Relaxed structures: I-42m Zr3GeO8(103) on P-4m2 AlInP2(100) [zincblende (110)]

2 cells of Zr3GeO8(103) on 4 of AlInP2(100), with [31-1] along [021]; the film is strained by +4.2% and −4.8% in the plane and +0.1% along its normal. The learned potential PET-MAD placed the film on the substrate, for up to three pairs of terminations. DFT then relaxed up to 6 Å on each side of the interface, with the rest of the substrate held and the rest of the film rigid, and the same atoms of each slab alone.

The strained slab of I-42m Zr3GeO8(103) alone (14 Ge, 112 O and 42 Zr atoms), relaxed in r2SCAN+rVV10:
168
Lattice="7.9992 5.688 0 -7.9992 5.688 0 0 0 33.6" pbc="T T F"
O 3.548 3.695 6.79
O -0.454 6.541 6.79
O 5.108 6.181 7.261
O 1.108 9.026 7.259
O -1.787 4.406 7.474
Ge 3.657 5.254 7.494
O -5.79 7.251 7.478
Ge -0.343 8.099 7.496
O 7.673 5.55 7.587
O 3.676 8.395 7.583
Zr -2.394 2.62 7.954
Zr -6.397 5.464 7.955
O 2.133 5.915 8.08
O -1.867 8.759 8.085
Zr -0.192 5.223 8.37
Zr -4.193 8.066 8.371
O 0.002 3.132 8.549
O -3.997 5.976 8.548
Zr 6.343 5.158 8.949
Zr 2.346 8.002 8.944
O 4.236 4.544 9.145
O 0.239 7.388 9.145
O -1.847 1.385 9.53
O -5.848 4.228 9.529
O 0.881 0.627 9.787
O -3.118 3.472 9.785
Ge 0.722 2.374 9.93
Ge -3.278 5.218 9.929
O 2.46 2.82 10.04
O -1.539 5.664 10.038
O 0.906 4.93 10.412
O 3.42 7.014 10.397
O -3.094 7.773 10.412
O -0.579 9.858 10.398
Zr 2.921 5.054 10.73
Zr -1.078 7.897 10.73
Zr -2.635 2.053 11.342
O -0.369 2.62 11.323
Zr -6.635 4.896 11.343
O -4.369 5.463 11.323
O 5.3 5.61 11.48
O 1.299 8.454 11.482
Zr -0.387 4.762 12.058
Zr -4.386 7.606 12.058
O -2.287 4.029 12.209
O -6.287 6.873 12.21
O 3.393 3.896 12.301
O -0.608 6.739 12.301
O 2.065 5.928 12.599
O -1.934 8.772 12.599
Ge 6.085 4.82 12.839
Ge 2.085 7.664 12.839
O 3.822 8.071 12.962
O -0.178 10.915 12.962
O -1.758 1.623 13.314
O -5.757 4.467 13.314
O 0.812 3.785 13.372
O -3.188 6.629 13.372
Zr 0.269 1.821 13.532
Zr -3.731 4.665 13.532
Zr 2.678 4.579 14.201
O 4.93 5.096 14.174
Zr -1.322 7.423 14.201
O 0.93 7.94 14.174
O 2.78 2.431 14.263
O -1.219 5.275 14.263
Zr 4.92 7.268 14.932
Zr 0.92 10.112 14.932
O 3.014 6.519 15.048
O -0.986 9.363 15.048
O 0.736 0.719 15.161
O -3.264 3.563 15.161
O -0.63 2.734 15.463
O -4.629 5.578 15.463
Ge -0.61 4.47 15.704
Ge -4.609 7.314 15.704
O 1.127 4.877 15.826
O -2.873 7.721 15.826
O 3.546 4.117 16.178
O 6.116 6.279 16.236
O -0.453 6.961 16.178
O 2.116 9.123 16.236
Zr 5.573 4.315 16.396
Zr 1.573 7.159 16.396
O 2.234 1.902 17.038
O -1.765 4.746 17.038
Zr -0.017 1.385 17.065
Zr -4.017 4.229 17.065
O 4.085 7.769 17.127
O 0.085 10.613 17.127
Zr 2.225 4.074 17.796
Zr -1.775 6.918 17.796
O 0.319 3.325 17.912
O -3.681 6.169 17.912
O 2.04 6.057 18.025
O -1.959 8.901 18.025
O 4.674 5.228 18.327
O 0.675 8.072 18.327
Ge 4.694 6.964 18.567
Ge 0.695 9.808 18.567
O -1.569 1.683 18.69
O -5.568 4.527 18.69
O 0.851 0.923 19.042
O -3.148 3.767 19.042
O 3.421 3.085 19.1
O -0.579 5.929 19.1
Zr -1.122 3.965 19.26
Zr -5.122 6.809 19.26
Zr 5.287 3.879 19.929
Zr 1.287 6.723 19.929
O 3.539 7.24 19.902
O -0.461 10.084 19.902
O 1.39 4.575 19.991
O -2.61 7.419 19.991
Zr -0.47 0.88 20.66
Zr -4.47 3.724 20.66
O 5.623 5.819 20.776
O 1.623 8.663 20.776
O -0.655 2.863 20.889
O -4.654 5.707 20.889
O 1.979 2.034 21.191
O -2.021 4.878 21.191
Ge 1.992 3.786 21.431
Ge -2.008 6.63 21.431
O 3.717 4.185 21.549
O -0.282 7.029 21.549
O -3.221 2.682 21.931
O -7.221 5.526 21.931
O 2.117 6.237 21.92
O -1.882 9.082 21.92
Zr 4.119 6.421 22.05
Zr 0.119 9.265 22.05
Zr -1.33 3.544 22.749
O 0.826 4.094 22.746
Zr -5.33 6.388 22.749
O -3.174 6.938 22.746
O -1.05 1.457 22.86
O -5.049 4.301 22.86
O 4.855 5.335 23.618
O 0.855 8.179 23.618
O 2.89 2.588 23.667
O -1.11 5.432 23.667
Zr 0.842 6.138 23.665
Zr -3.157 8.982 23.665
O 3.372 7.282 23.984
O -0.627 10.127 23.984
Ge -0.608 0.483 24.228
Ge -4.608 3.327 24.228
O -2.841 3.599 24.471
O -6.841 6.443 24.471
O -0.233 3.116 25.112
O 2.019 5.266 25.051
O -4.232 5.96 25.112
O -1.981 8.11 25.051
Zr 1.838 3.21 25.273
Zr -2.162 6.054 25.273
Zr 4.079 5.919 25.451
O 6.298 6.501 25.539
Zr 0.079 8.763 25.451
O 2.298 9.345 25.539
O 3.989 3.937 25.653
O -0.011 6.781 25.653
Zr -1.989 2.877 26.207
Zr -5.989 5.721 26.207
O 4.378 7.513 26.704
O 0.379 10.357 26.704
O 1.94 1.937 26.81
O -2.059 4.781 26.81

The interface (20 Al, 14 Ge, 20 In, 112 O, 40 P and 42 Zr atoms), relaxed in r2SCAN+rVV10:
248
Lattice="7.9992 5.688 0 -7.9992 5.688 0 0 0 53.76" pbc="T T F"
P -2.005 3.938 7.136
P 1.995 3.938 7.136
P -2.005 9.625 7.136
P 1.995 9.625 7.136
In -4.005 5.266 7.718
In -0.006 5.266 7.718
In 3.994 5.266 7.718
In -0.006 10.954 7.718
Al -1.999 2.82 9.224
Al 2.001 2.82 9.224
Al -1.999 8.508 9.224
Al 2.001 8.508 9.224
P 0 1.528 9.274
P -4 7.216 9.274
P 0 7.216 9.274
P 3.999 7.216 9.274
P -1.998 4.105 11.267
P 2.001 4.105 11.267
In -3.997 5.67 11.314
In 0.002 5.67 11.314
In 4.002 5.67 11.314
P -1.998 9.793 11.267
P 2.001 9.793 11.267
In 0.002 11.358 11.314
P 0 1.55 13.282
Al -2 2.844 13.282
Al 2 2.844 13.282
P -4 7.238 13.282
P 0 7.238 13.282
P 4 7.238 13.282
Al -2 8.532 13.282
Al 2 8.532 13.282
In 0 0 15.282
P -2 4.138 15.282
P 2 4.138 15.282
In -4 5.688 15.282
In 0 5.688 15.282
In 4 5.688 15.282
P -2 9.826 15.282
P 2 9.826 15.282
P 0 1.55 17.282
Al -2 2.844 17.282
Al 2 2.844 17.282
P -4 7.238 17.282
P 0 7.238 17.282
P 4 7.238 17.282
Al -2 8.532 17.282
Al 2 8.532 17.282
In 0 0 19.282
P -2 4.138 19.282
P 2 4.138 19.282
In -4 5.688 19.282
In 0 5.688 19.282
In 4 5.688 19.282
P -2 9.826 19.282
P 2 9.826 19.282
Al -1.967 2.794 21.202
P 0.013 1.477 21.342
Al 1.974 2.847 21.264
P -4.027 7.236 21.294
P 4.004 7.248 21.292
P -0.024 7.263 21.286
Al -2.022 8.547 21.319
Al 1.98 8.534 21.297
P -1.995 4.21 23.055
P 1.956 4.292 23.143
In -4.056 5.646 23.282
In 4.055 5.653 23.253
In -0.06 5.807 23.358
P 1.972 9.727 23.379
P -1.997 9.766 23.401
In -0.011 11.353 23.436
Al -1.943 2.914 24.954
Al 2.009 2.933 25.027
P 0.05 1.683 25.339
P -4.191 7.112 25.292
Al 1.995 8.282 25.297
P 4.136 7.035 25.409
Al -2.207 8.467 25.442
P -0.151 7.146 25.528
O -2.368 4.083 26.244
O 2.135 3.735 26.59
O 2.285 9.246 26.846
O -2.699 9.318 26.965
O -0.445 10.6 27.03
Zr -6.728 5.76 27.188
Zr -3.548 3.06 27.321
Zr 3.458 3.05 27.779
O -0.462 3.801 27.962
Zr -0.356 5.781 27.954
Zr 5.874 5.457 28.054
O 1.556 6.371 28.079
O -4.859 6.58 28.085
O 5.38 7.434 28.561
O -0.522 7.871 28.578
O 3.938 4.873 28.691
Zr 1.387 8.414 28.67
O 0.228 1.138 28.896
O -6.545 4.721 28.954
O -3.848 4.084 29.077
Ge 0.166 2.866 29.272
Ge -3.917 5.857 29.395
O -2.135 6.079 29.386
O 1.904 3.268 29.46
O -1.306 10.383 29.733
O 2.855 7.656 29.811
O -3.677 8.044 29.845
O 0.335 5.354 29.96
Zr 2.477 5.587 29.971
Zr -1.707 8.374 30.15
Zr -3.264 2.583 30.645
O -1.055 3.041 30.595
Zr -7.321 5.46 30.671
O -5.065 5.927 30.759
O 0.636 8.925 30.797
O 4.568 6.206 30.882
Zr 2.922 2.438 31.436
Zr -1.046 5.231 31.421
O 1.009 1.698 31.502
O -2.952 4.509 31.534
O 2.774 4.392 31.654
O -1.223 7.217 31.694
O 1.522 6.45 31.97
O -2.564 9.296 31.97
Ge 5.383 5.357 32.17
Ge 1.438 8.174 32.204
O 7.128 5.743 32.273
O 3.165 8.621 32.302
O -2.413 2.11 32.671
O 0.156 4.272 32.729
O -6.413 4.954 32.671
O -3.843 7.116 32.729
Zr -0.387 2.308 32.889
Zr -4.386 5.152 32.889
O 4.274 5.583 33.531
O 0.274 8.427 33.531
O 2.125 2.918 33.62
Zr 2.022 5.066 33.558
O -1.875 5.762 33.62
Zr -1.977 7.91 33.558
Zr 4.264 7.755 34.288
Zr 0.265 10.599 34.288
O 2.358 7.006 34.405
O -1.641 9.85 34.405
O 0.08 1.206 34.518
O -3.919 4.05 34.518
O -1.286 3.221 34.82
O -5.285 6.065 34.82
Ge 2.734 2.113 35.06
Ge -1.265 4.957 35.06
O 0.471 5.364 35.183
O -3.529 8.208 35.183
O 2.891 4.604 35.535
O -1.109 7.448 35.535
O 5.46 6.766 35.593
O 1.461 9.61 35.593
Zr 4.917 4.801 35.753
Zr 0.918 7.646 35.753
Zr -0.673 1.872 36.422
O 1.579 2.389 36.395
Zr -4.672 4.716 36.422
O -2.421 5.232 36.395
O 7.429 5.412 36.484
O 3.429 8.256 36.484
Zr 1.569 4.561 37.153
Zr -2.43 7.405 37.153
O -0.337 3.812 37.269
O -4.337 6.656 37.269
O 1.385 6.544 37.382
O -2.615 9.388 37.382
O 4.019 5.715 37.684
O 0.019 8.559 37.684
Ge 4.039 7.451 37.924
Ge 0.039 10.295 37.924
O -2.224 2.17 38.047
O -6.224 5.014 38.047
O 0.196 1.41 38.399
O -3.804 4.254 38.399
O 2.765 3.572 38.457
O -1.234 6.416 38.457
Zr 2.222 1.607 38.617
Zr -1.777 4.452 38.617
Zr 4.631 4.366 39.286
O 0.734 5.062 39.348
Zr 0.632 7.21 39.286
O 2.883 7.726 39.259
O -3.265 7.906 39.348
O -1.116 10.57 39.259
Zr -1.126 1.367 40.017
Zr -5.125 4.211 40.017
O 4.967 6.306 40.133
O 0.968 9.15 40.133
O -1.31 3.35 40.246
O -5.31 6.194 40.246
O 1.324 2.521 40.548
O -2.676 5.365 40.548
Ge 1.344 4.257 40.788
Ge -2.656 7.101 40.788
O 3.08 4.664 40.911
O -0.92 7.508 40.911
O 0.09 0.36 41.323
O -3.909 3.204 41.323
O 1.5 6.748 41.263
O -2.499 9.592 41.263
Zr 3.555 6.934 41.521
Zr -0.445 9.778 41.521
Zr -2.021 4.001 42.131
O 0.169 4.58 42.064
Zr -6.021 6.845 42.131
O -3.83 7.424 42.064
O -1.939 1.818 42.174
O -5.939 4.662 42.174
Zr 4.157 3.86 42.795
Zr 0.158 6.704 42.795
O 2.276 3.116 43.091
O -1.724 5.96 43.091
O 3.957 5.805 43.163
O -0.043 8.649 43.163
O 6.689 5.012 43.496
O 2.69 7.856 43.496
Ge -1.316 1.091 43.656
Ge -5.315 3.935 43.656
O 0.475 1.351 43.821
O -3.525 4.195 43.821
O -1.107 3.396 44.01
O -5.107 6.24 44.01
O 1.135 5.747 44.333
O -2.865 8.591 44.333
Zr 0.847 3.62 44.537
Zr -3.152 6.464 44.537
O 5.572 7.056 44.977
O 1.572 9.9 44.977
Zr 3.348 6.719 45.172
Zr -0.652 9.563 45.172
O 3.22 4.58 45.466
O -0.78 7.424 45.466
Zr -2.41 3.517 45.649
Zr -6.409 6.361 45.649
Ge 4.338 3.364 45.998
Ge 0.339 6.208 45.998
O 1.065 2.493 46.094
O -2.935 5.337 46.094
O -0.347 4.626 46.199
O -4.347 7.47 46.199
O 3.933 8.336 46.21
O -0.066 11.18 46.21
O 1.828 6.784 46.618
O -2.171 9.628 46.618

The strained slab of I-42m Zr3GeO8(103) alone (14 Ge, 112 O and 42 Zr atoms), relaxed in r2SCAN+rVV10:
168
Lattice="7.9992 5.688 0 -7.9992 5.688 0 0 0 33.6" pbc="T T F"
O 1.825 2.404 6.914
O -2.162 5.229 6.939
O 7.252 5.884 6.905
O 3.187 8.715 6.955
Zr -2.917 3.454 7.492
Zr -6.897 6.324 7.492
O -2.748 9.25 7.471
O 1.363 6.287 7.881
Zr 3.416 3.003 8.034
O -0.692 3.648 8.1
Zr -0.611 5.821 8.115
O -4.669 6.505 8.068
Zr 5.743 5.423 8.188
Zr 1.724 8.302 8.281
O -0.426 7.901 8.58
O 3.656 5.021 8.67
O 5.331 7.457 8.667
O 1.345 10.331 8.724
O 0.29 1.251 9.234
O -3.694 4.098 9.23
Ge 0.116 3.026 9.516
Ge -3.887 5.871 9.489
O 1.883 3.304 9.61
O -2.118 6.149 9.64
O -1.294 10.428 9.793
O 2.731 7.636 9.854
O -3.705 8.072 9.931
O 0.24 5.17 9.998
Zr 2.355 5.586 10.08
Zr -1.608 8.402 10.149
Zr -3.319 2.539 10.737
Zr -7.319 5.399 10.726
O -1.123 3.033 10.797
O -5.109 5.909 10.778
O 4.529 6.172 10.945
O 0.535 9 10.931
Zr 2.901 2.449 11.552
Zr -1.123 5.265 11.587
O 1.022 1.676 11.661
O -2.994 4.507 11.665
O 2.734 4.414 11.753
O -1.24 7.249 11.78
O 1.41 6.45 12.031
O -2.594 9.29 12.034
Ge 5.358 5.344 12.254
O 7.106 5.748 12.337
Ge 1.368 8.185 12.261
O 3.11 8.598 12.36
O -2.447 2.109 12.76
O 0.123 4.271 12.818
O -6.447 4.952 12.76
O -3.877 7.115 12.818
Zr -0.421 2.306 12.978
Zr -4.42 5.15 12.978
Zr 1.989 5.064 13.648
O 4.24 5.581 13.62
Zr -2.011 7.908 13.648
O 0.241 8.425 13.62
O 2.091 2.917 13.71
O -1.909 5.761 13.71
Zr 4.231 7.753 14.378
Zr 0.231 10.597 14.378
O 2.324 7.005 14.494
O -1.675 9.849 14.494
O 0.047 1.205 14.607
O -3.953 4.049 14.607
O -1.319 3.22 14.909
O -5.319 6.064 14.909
Ge 2.7 2.112 15.15
Ge -1.299 4.956 15.15
O 0.437 5.363 15.273
O -3.562 8.207 15.273
O 2.857 4.603 15.624
O -1.142 7.447 15.624
O 5.427 6.765 15.682
O 1.427 9.609 15.682
Zr 4.883 4.8 15.842
Zr 0.884 7.644 15.842
Zr -0.706 1.87 16.512
O 1.545 2.387 16.485
Zr -4.706 4.714 16.512
O -2.454 5.231 16.485
O 7.395 5.411 16.574
O 3.396 8.255 16.574
Zr 1.536 4.559 17.242
Zr -2.464 7.403 17.242
O -0.371 3.811 17.358
O -4.37 6.655 17.358
O 1.351 6.543 17.471
O -2.648 9.387 17.471
O 3.985 5.713 17.773
O -0.015 8.557 17.773
Ge 4.005 7.45 18.014
Ge 0.005 10.294 18.014
O -2.258 2.169 18.137
O -6.258 5.013 18.137
O 0.162 1.409 18.488
O 2.732 3.571 18.546
O -3.837 4.253 18.488
O -1.268 6.415 18.546
Zr 2.188 1.606 18.706
Zr -1.811 4.45 18.706
O 6.849 4.881 19.349
O 2.85 7.725 19.349
Zr 4.598 4.364 19.375
O 0.7 5.061 19.438
Zr 0.598 7.208 19.375
O -3.299 7.905 19.438
Zr -1.159 1.365 20.106
Zr -5.159 4.21 20.106
O 4.934 6.305 20.222
O 0.934 9.149 20.222
O -1.344 3.349 20.335
O -5.344 6.193 20.335
O 1.29 2.519 20.637
O -2.71 5.364 20.637
Ge 1.31 4.256 20.878
Ge -2.69 7.1 20.878
O 3.046 4.663 21
O -0.953 7.507 21
O 0.057 0.358 21.413
O -3.943 3.203 21.413
O 5.466 3.903 21.352
O 1.467 6.747 21.352
Zr 3.521 6.932 21.61
Zr -0.479 9.776 21.61
Zr -2.055 3.999 22.221
O 0.136 4.579 22.153
Zr -6.054 6.843 22.221
O -3.864 7.423 22.153
O -1.973 1.817 22.264
O -5.972 4.66 22.264
Zr 4.124 3.858 22.884
Zr 0.124 6.702 22.884
O 2.242 3.115 23.181
O -1.758 5.959 23.181
O 3.923 5.804 23.252
O -0.076 8.648 23.252
O 6.656 5.011 23.585
O 2.656 7.855 23.585
Ge -1.349 1.089 23.745
Ge -5.349 3.933 23.745
O 0.441 1.349 23.911
O -3.558 4.193 23.911
O -1.141 3.395 24.099
O -5.14 6.239 24.099
O 1.101 5.745 24.422
O -2.898 8.589 24.422
Zr 0.813 3.618 24.626
Zr -3.186 6.462 24.626
O 5.538 7.054 25.066
O 1.539 9.899 25.066
Zr 3.314 6.718 25.262
Zr -0.686 9.562 25.262
O 3.186 4.579 25.555
O -0.814 7.423 25.555
Zr -2.443 3.516 25.738
Zr -6.443 6.36 25.738
Ge 4.304 3.362 26.087
Ge 0.305 6.206 26.087
O 1.031 2.491 26.183
O -2.969 5.335 26.183
O -0.381 4.625 26.288
O -4.38 7.469 26.288
O 3.9 8.335 26.299
O -0.1 11.179 26.299
O 1.794 6.782 26.708
O -2.205 9.626 26.708

The interface (20 Al, 14 Ge, 20 In, 112 O, 40 P and 42 Zr atoms), relaxed in r2SCAN+rVV10:
248
Lattice="7.9992 5.688 0 -7.9992 5.688 0 0 0 53.76" pbc="T T F"
P -0.003 1.447 6.952
P -4.002 7.135 6.952
P -0.003 7.135 6.952
P 3.997 7.135 6.952
Al -2.002 2.474 7.626
Al 1.998 2.474 7.626
Al -2.002 8.162 7.626
Al 1.998 8.162 7.626
In 0.002 0.021 9.076
In -3.998 5.709 9.076
In 0.002 5.709 9.076
In 4.001 5.709 9.076
P -2 4.163 9.244
P 2 4.163 9.244
P -2 9.851 9.244
P 2 9.851 9.244
P 0.001 1.526 11.163
Al -1.998 2.829 11.221
Al 2.001 2.829 11.221
P -3.999 7.214 11.163
P 0.001 7.214 11.163
P 4.001 7.214 11.163
Al -1.998 8.517 11.221
Al 2.001 8.517 11.221
In 0 0 13.193
P -2 4.138 13.193
P 2 4.138 13.193
In -4 5.688 13.193
In 0 5.688 13.193
In 4 5.688 13.193
P -2 9.826 13.193
P 2 9.826 13.193
P 0 1.55 15.192
Al -2 2.844 15.192
Al 2 2.844 15.192
P -4 7.238 15.192
P 0 7.238 15.192
P 4 7.238 15.192
Al -2 8.532 15.192
Al 2 8.532 15.192
In 0 0 17.192
P -2 4.138 17.192
P 2 4.138 17.192
In -4 5.688 17.192
In 0 5.688 17.192
In 4 5.688 17.192
P -2 9.826 17.192
P 2 9.826 17.192
P 0 1.55 19.192
Al -2 2.844 19.192
Al 2 2.844 19.192
P -4 7.238 19.192
P 0 7.238 19.192
P 4 7.238 19.192
Al -2 8.532 19.192
Al 2 8.532 19.192
P 1.981 4.181 21.14
P -1.992 4.143 21.2
In -4.005 5.689 21.185
In 4.006 5.704 21.19
P -1.999 9.842 21.16
P 2.017 9.803 21.197
In 0.019 11.357 21.213
In -0.012 5.734 21.255
Al 1.909 2.798 23.045
P -4.019 7.324 23.128
Al -1.954 2.785 23.156
Al -1.976 8.594 23.175
P -0.005 1.463 23.276
P 4 7.227 23.251
P 0.008 7.306 23.276
Al 2.011 8.621 23.279
In 4.101 5.265 24.811
P 1.762 4.246 24.906
In -4.067 5.596 24.945
P -1.949 4.194 25.057
P -1.823 9.73 25.23
In -7.787 5.625 25.347
In -0.08 5.942 25.424
P 2.092 9.664 25.352
O -2.148 3.342 26.398
O 1.413 1.407 26.8
Ge 1.387 3.179 26.947
O -1.159 6.733 27.143
Ge -3.046 6.882 27.07
O 1.279 6.061 27.448
O -0.136 10.834 27.544
O 2.882 3.847 27.629
O 3.787 7.859 27.576
O -2.747 8.477 27.9
O 0.006 3.592 28.018
Zr -0.685 8.924 27.982
Zr 3.195 6.082 28.099
Zr -2.478 2.897 28.354
Zr -6.429 5.845 28.549
O -4.188 6.335 28.469
O 5.631 6.511 28.565
O 1.502 9.394 28.643
Zr -0.104 5.625 28.942
O -2.021 4.898 29.132
O 1.897 2.073 29.396
Zr 3.749 2.892 29.352
O -0.288 7.584 29.475
O 3.868 4.88 29.649
O 2.401 6.906 29.822
O -1.48 9.727 29.759
O -3.887 3.301 30.043
Ge 6.353 5.785 29.978
Ge 2.35 8.688 30.001
O 0.099 0.481 30.133
O -1.459 2.545 30.398
O 1.075 4.705 30.373
O -5.455 5.269 30.492
O -2.919 7.553 30.547
Zr -3.366 5.564 30.598
Zr 0.53 2.746 30.732
Zr 2.987 5.508 31.397
O 5.273 6.021 31.379
Zr -1.011 8.27 31.351
O 1.22 8.805 31.379
O 2.99 3.338 31.471
O -1.014 6.132 31.458
Zr -2.747 2.484 32.071
Zr -6.775 5.31 32.107
O 3.345 7.436 32.227
O -0.674 10.246 32.231
O 1.046 1.611 32.326
O -2.975 4.448 32.276
O -0.31 3.624 32.617
O -4.31 6.468 32.617
Ge -0.29 5.36 32.857
Ge -4.29 8.204 32.857
O 1.446 5.767 32.98
O -2.553 8.611 32.98
O 3.866 5.007 33.332
O -0.133 7.851 33.332
O -1.564 1.481 33.39
O -5.563 4.325 33.39
Zr 5.893 5.204 33.55
Zr 1.893 8.048 33.55
Zr 0.302 2.275 34.219
O 2.554 2.792 34.192
Zr -3.697 5.119 34.219
O -1.445 5.635 34.192
O -3.595 2.971 34.281
O -7.594 5.815 34.281
Zr 2.545 4.964 34.95
Zr -1.455 7.808 34.95
O 0.638 4.215 35.066
O -3.361 7.059 35.066
O 2.36 6.947 35.179
O -1.639 9.791 35.179
O 4.994 6.118 35.481
O 0.994 8.962 35.481
Ge -2.985 2.166 35.721
Ge -6.985 5.01 35.721
O -1.249 2.573 35.844
O -5.248 5.417 35.844
O 1.171 1.813 36.196
O -2.829 4.657 36.196
O 3.741 3.975 36.254
O -0.259 6.819 36.254
Zr -0.802 4.854 36.414
Zr -4.802 7.698 36.414
Zr 5.607 4.769 37.083
O 1.709 5.465 37.145
Zr 1.607 7.613 37.083
O 3.859 8.129 37.056
O -2.29 8.309 37.145
O -0.141 10.973 37.056
Zr -0.15 1.77 37.814
Zr -4.15 4.614 37.814
O 5.942 6.709 37.93
O 1.943 9.553 37.93
O -0.335 3.753 38.043
O -4.335 6.597 38.043
O 2.299 2.924 38.345
O -1.701 5.768 38.345
Ge 2.319 4.66 38.585
Ge -1.681 7.504 38.585
O 4.055 5.067 38.708
O 0.056 7.911 38.708
O 1.046 0.781 39.118
O -2.954 3.625 39.118
O 2.476 7.151 39.06
O -1.524 9.995 39.06
Zr 4.502 7.348 39.278
Zr 0.502 10.192 39.278
Zr -1.088 4.419 39.947
O 1.164 4.936 39.92
Zr -5.088 7.263 39.947
O -2.836 7.779 39.92
O -0.986 2.271 40.009
O -4.985 5.115 40.009
Zr 5.154 4.264 40.678
Zr 1.154 7.108 40.678
O 3.248 3.515 40.794
O -0.752 6.359 40.794
O 4.969 6.247 40.907
O 0.97 9.091 40.907
O 7.603 5.418 41.209
O 3.603 8.262 41.209
Ge -0.383 1.482 41.449
Ge -4.383 4.326 41.449
O 1.342 1.881 41.567
O -2.658 4.725 41.567
O -0.258 3.933 41.938
O 2.403 6.066 41.949
O -4.258 6.777 41.938
O -1.597 8.91 41.949
Zr 1.743 4.117 42.068
Zr -2.256 6.961 42.068
O -1.55 1.79 42.764
O -5.549 4.634 42.764
Zr 4.294 6.928 42.767
Zr 0.294 9.772 42.767
O 4.574 4.841 42.878
O 0.575 7.685 42.878
O 2.479 3.03 43.636
O -1.52 5.874 43.636
O -3.485 3.128 43.685
Zr -1.533 3.834 43.682
O -7.484 5.971 43.685
Zr -5.533 6.678 43.682
O 0.997 4.978 44.002
O -3.003 7.822 44.002
Ge 5.016 3.867 44.246
Ge 1.016 6.711 44.246
O 2.783 6.983 44.488
O -1.217 9.827 44.488
O -0.356 2.961 45.069
O -4.356 5.805 45.069
O 5.391 6.5 45.13
O 1.392 9.344 45.13
Zr -0.537 0.906 45.291
Zr -4.537 3.75 45.291
Zr 1.703 3.614 45.469
Zr -2.296 6.458 45.469
O 3.923 4.197 45.557
O -0.077 7.041 45.557
O 1.613 1.633 45.671
O -2.386 4.477 45.671
Zr 3.635 6.261 46.225
Zr -0.365 9.105 46.225
O 2.003 5.209 46.722
O -1.997 8.053 46.722
O 3.565 8.165 46.828
O -0.435 11.009 46.828
